Relaxed structures: Pn-3m Cu2O(111) on 4H SiC(10-10)

2 cells of Cu2O(111) on 2 of SiC(10-10), with [10-1] along [1-210]; the film is strained by +2.5% and −3.1% in the plane and +0.5% along its normal. The learned potential PET-MAD placed the film on the substrate, for up to three pairs of terminations. DFT then relaxed up to 6 Å on each side of the interface, with the rest of the substrate held and the rest of the film rigid, and the same atoms of each slab alone.

The interface (56 C, 72 Cu, 36 O and 56 Si atoms), relaxed in r2SCAN+rVV10:
220
Lattice="6.1479 0 0 0 10.0628 0 0 0 53.76" pbc="T T F"
C 1.536 0.694 7.223
C 4.61 0.694 7.223
Si 1.536 2.399 7.284
Si 4.61 2.399 7.284
C 3.072 3.258 7.841
C 6.146 3.258 7.841
Si 3.072 9.985 7.832
Si 6.146 9.985 7.832
Si 3.072 5.066 8.138
Si 6.146 5.066 8.138
C 3.071 8.194 8.069
C 6.146 8.194 8.069
Si 1.535 7.62 8.803
Si 4.609 7.62 8.803
C 1.536 5.689 8.875
C 4.61 5.689 8.875
C 3.073 0.627 9.749
C 6.147 0.627 9.749
Si 0 2.467 9.784
Si 3.074 2.467 9.784
Si 1.536 0.002 10.62
Si 4.61 0.002 10.62
C 1.536 3.169 10.608
C 4.61 3.169 10.608
Si 1.537 5.047 10.68
Si 4.611 5.047 10.68
C 1.536 8.179 10.657
C 4.61 8.179 10.657
C 3.073 5.664 11.525
C 6.147 5.664 11.525
Si 0 7.579 11.518
Si 3.074 7.579 11.518
C 1.537 0.625 12.414
C 4.611 0.625 12.414
Si 1.537 2.516 12.414
Si 4.611 2.516 12.414
Si 0 0.001 13.301
Si 3.074 0.001 13.301
C 0 3.147 13.301
C 3.074 3.147 13.301
Si 0 5.033 13.301
Si 3.074 5.033 13.301
C 0 8.178 13.301
C 3.074 8.178 13.301
C 1.537 5.656 14.189
C 4.611 5.656 14.189
Si 1.537 7.548 14.189
Si 4.611 7.548 14.189
C 0 0.625 15.076
C 3.074 0.625 15.076
Si 0 2.516 15.076
Si 3.074 2.516 15.076
Si 1.537 0.001 15.963
Si 4.611 0.001 15.963
C 1.537 3.147 15.963
C 4.611 3.147 15.963
Si 1.537 5.033 15.963
Si 4.611 5.033 15.963
C 1.537 8.178 15.963
C 4.611 8.178 15.963
C 0 5.656 16.851
C 3.074 5.656 16.851
Si 0 7.548 16.851
Si 3.074 7.548 16.851
C 1.537 0.625 17.738
C 4.611 0.625 17.738
Si 1.537 2.516 17.738
Si 4.611 2.516 17.738
Si 0 0.001 18.626
Si 3.074 0.001 18.626
C 0 3.147 18.626
C 3.074 3.147 18.626
Si 0 5.033 18.626
Si 3.074 5.033 18.626
C 0 8.178 18.626
C 3.074 8.178 18.626
C 1.537 5.656 19.513
C 4.611 5.656 19.513
Si 1.537 7.548 19.513
Si 4.611 7.548 19.513
C 3.07 0.623 20.404
C 6.146 0.627 20.39
Si 3.071 2.52 20.411
Si 6.146 2.523 20.399
C 1.529 3.146 21.283
C 4.614 3.146 21.28
Si 1.533 5.027 21.3
Si 4.613 5.026 21.297
C 1.538 8.176 21.291
C 4.615 8.177 21.288
Si 1.526 10.06 21.279
Si 4.614 10.06 21.273
C 3.076 5.658 22.194
C 6.145 5.654 22.183
Si 0.001 7.531 22.177
Si 3.081 7.559 22.183
C 4.636 0.63 23.038
C 1.49 0.633 23.052
Si 1.503 2.523 23.085
Si 4.632 2.519 23.078
Si 3.067 0.113 23.879
C 3.071 3.076 23.888
C 6.137 3.148 23.965
Si 3.075 4.953 23.99
Si 6.133 4.995 23.991
C 0.004 8.184 23.95
C 3.083 8.271 23.97
Si 6.129 10.056 23.956
C 1.549 5.686 24.732
C 4.583 5.702 24.767
Si 1.554 7.546 24.813
Si 4.61 7.567 24.884
Cu 3.078 1.99 25.533
O 6.057 0.449 25.555
Cu 6.115 2.54 25.828
Cu 4.478 9.336 26.549
O 3.045 3.715 26.579
Cu 4.558 4.743 26.575
Cu 1.538 4.757 26.564
Cu 1.398 9.713 26.635
O 3.094 0.644 26.903
Cu 2.577 7.609 26.873
Cu 0.054 7.673 26.896
O 6.112 5.657 27.034
O 6.114 2.383 27.78
Cu 6.108 0.734 28.6
Cu 1.477 3.064 28.623
Cu 4.604 3.059 28.628
Cu 3.069 0.696 28.73
O 3.061 7.252 28.701
Cu 6.104 5.548 28.836
Cu 3.057 5.457 29.019
Cu 4.612 8.209 28.96
Cu 1.506 8.22 29.065
O 3.04 3.668 29.449
O 6.11 9.161 29.451
O 3.04 0.627 30.596
O 6.113 5.651 30.663
Cu 1.503 1.418 31.263
Cu 4.578 1.415 31.262
Cu 3.041 3.932 31.264
Cu 6.113 3.932 31.264
Cu 1.504 6.446 31.262
Cu 4.577 6.45 31.263
Cu 3.039 8.963 31.264
Cu 6.115 8.964 31.264
O 6.114 2.209 31.887
O 3.04 7.241 31.887
O 3.04 3.976 33.101
O 6.114 9.008 33.101
Cu 3.039 2.254 33.724
Cu 6.115 2.255 33.724
Cu 1.503 4.773 33.723
Cu 4.578 4.769 33.722
Cu 3.041 7.287 33.724
Cu 6.113 7.286 33.724
Cu 1.504 9.8 33.722
Cu 4.577 9.804 33.723
O 3.04 0.532 34.346
O 6.114 5.564 34.346
O 6.114 2.299 35.56
O 3.04 7.331 35.56
Cu 3.041 0.578 36.183
Cu 6.113 0.577 36.183
Cu 1.504 3.092 36.181
Cu 4.577 3.096 36.182
Cu 3.039 5.609 36.183
Cu 6.115 5.609 36.183
Cu 1.503 8.127 36.182
Cu 4.578 8.123 36.181
O 3.04 3.886 36.806
O 6.114 8.918 36.806
O 3.04 0.622 38.02
O 6.114 5.654 38.02
Cu 1.503 1.418 38.642
Cu 4.578 1.415 38.641
Cu 3.041 3.932 38.643
Cu 6.113 3.932 38.642
Cu 1.504 6.446 38.641
Cu 4.577 6.45 38.642
Cu 3.039 8.963 38.642
Cu 6.115 8.964 38.643
O 6.114 2.209 39.265
O 3.04 7.241 39.265
O 3.04 3.976 40.479
O 6.114 9.008 40.479
Cu 3.039 2.254 41.102
Cu 6.115 2.255 41.102
Cu 1.503 4.773 41.101
Cu 4.578 4.769 41.1
Cu 3.041 7.287 41.102
Cu 6.113 7.286 41.102
Cu 1.504 9.8 41.1
Cu 4.577 9.804 41.101
O 3.04 0.532 41.725
O 6.114 5.564 41.725
O 6.127 2.332 42.91
O 3.053 7.363 42.91
Cu 4.524 3.113 43.371
Cu 1.451 8.144 43.371
Cu 6.121 0.594 43.484
Cu 1.509 3.137 43.532
Cu 3.047 5.625 43.484
Cu 4.583 8.168 43.532
Cu 3.257 0.664 43.556
Cu 0.183 5.696 43.556
O 3.044 3.918 44.13
O 6.118 8.949 44.13
O 3.478 0.825 45.393
O 0.404 5.856 45.393
Cu 4.158 4.189 45.652
Cu 1.084 9.22 45.652
Cu 1.836 1.548 45.857
Cu 5.022 1.715 45.888
Cu 0.394 4.084 45.917
Cu 4.91 6.58 45.857
Cu 1.948 6.747 45.888
Cu 3.468 9.115 45.917
O 0.407 2.397 46.56
O 3.481 7.428 46.56

The strained slab of Pn-3m Cu2O(111) alone (72 Cu and 36 O atoms), relaxed in r2SCAN+rVV10:
108
Lattice="6.1479 0 0 0 10.0628 0 0 0 34.56" pbc="T T F"
O 2.662 3.684 6.898
O 0.369 8.712 6.938
Cu 1.16 4.457 7.53
Cu 3 2.042 7.565
Cu 4.086 4.574 7.59
Cu 0.032 7.061 7.589
Cu 1.862 9.519 7.552
Cu 5.098 9.623 7.611
Cu 0.639 1.528 7.846
Cu 2.393 6.504 7.84
O 3.444 0.308 8.02
O 5.736 5.316 8.017
O 3.262 7.324 9.319
O 5.913 2.285 9.354
Cu 3.243 0.454 9.871
Cu 4.358 3.04 9.925
Cu 5.932 5.477 9.869
Cu 4.818 8.06 9.91
Cu 1.274 3.101 10.018
Cu 1.755 8.127 10.004
Cu 6.072 0.59 10.079
Cu 3.111 5.641 10.079
O 2.853 3.88 10.549
O 0.175 8.892 10.55
O 3.046 0.605 11.709
O 6.128 5.636 11.708
Cu 1.514 1.4 12.357
Cu 4.588 1.396 12.356
Cu 3.051 3.914 12.358
Cu 6.123 3.913 12.358
Cu 1.514 6.428 12.356
Cu 4.588 6.431 12.357
Cu 3.049 8.944 12.358
Cu 6.125 8.945 12.358
O 6.124 2.191 12.981
O 3.05 7.222 12.981
O 3.051 3.958 14.195
O 6.125 8.989 14.195
Cu 3.049 2.236 14.818
Cu 6.125 2.237 14.818
Cu 1.514 4.754 14.817
Cu 4.588 4.751 14.816
Cu 3.051 7.268 14.818
Cu 6.123 7.267 14.818
Cu 1.514 9.782 14.816
Cu 4.588 9.786 14.817
O 3.05 0.514 15.44
O 6.124 5.545 15.44
O 6.125 2.281 16.655
O 3.051 7.312 16.655
Cu 3.051 0.56 17.277
Cu 6.123 0.559 17.277
Cu 1.514 3.073 17.275
Cu 4.588 3.077 17.276
Cu 3.049 5.59 17.277
Cu 6.125 5.591 17.277
Cu 1.514 8.108 17.276
Cu 4.588 8.105 17.275
O 3.05 3.868 17.9
O 6.124 8.899 17.9
O 3.051 0.604 19.114
O 6.125 5.635 19.114
Cu 1.514 1.4 19.736
Cu 4.588 1.396 19.735
Cu 3.051 3.914 19.737
Cu 6.123 3.913 19.737
Cu 1.514 6.428 19.735
Cu 4.588 6.431 19.736
Cu 3.049 8.944 19.737
Cu 6.125 8.945 19.737
O 6.124 2.191 20.359
O 3.05 7.222 20.359
O 3.051 3.958 21.573
O 6.125 8.989 21.573
Cu 3.049 2.236 22.196
Cu 6.125 2.237 22.196
Cu 1.514 4.754 22.195
Cu 4.588 4.751 22.194
Cu 3.051 7.268 22.196
Cu 6.123 7.267 22.196
Cu 1.514 9.782 22.194
Cu 4.588 9.786 22.195
O 3.05 0.514 22.819
O 6.124 5.545 22.819
O 6.137 2.313 24.004
O 3.063 7.345 24.004
Cu 4.535 3.094 24.465
Cu 1.461 8.126 24.465
Cu 6.131 0.575 24.578
Cu 1.519 3.119 24.626
Cu 3.058 5.607 24.578
Cu 4.593 8.15 24.626
Cu 3.267 0.646 24.651
Cu 0.193 5.677 24.651
O 3.055 3.899 25.224
O 6.129 8.931 25.224
O 3.488 0.806 26.487
O 0.414 5.838 26.487
Cu 4.168 4.17 26.747
Cu 1.094 9.202 26.747
Cu 1.847 1.53 26.951
Cu 5.032 1.697 26.982
Cu 0.405 4.065 27.011
Cu 4.92 6.561 26.951
Cu 1.958 6.728 26.982
Cu 3.479 9.097 27.011
O 0.417 2.378 27.654
O 3.491 7.41 27.654
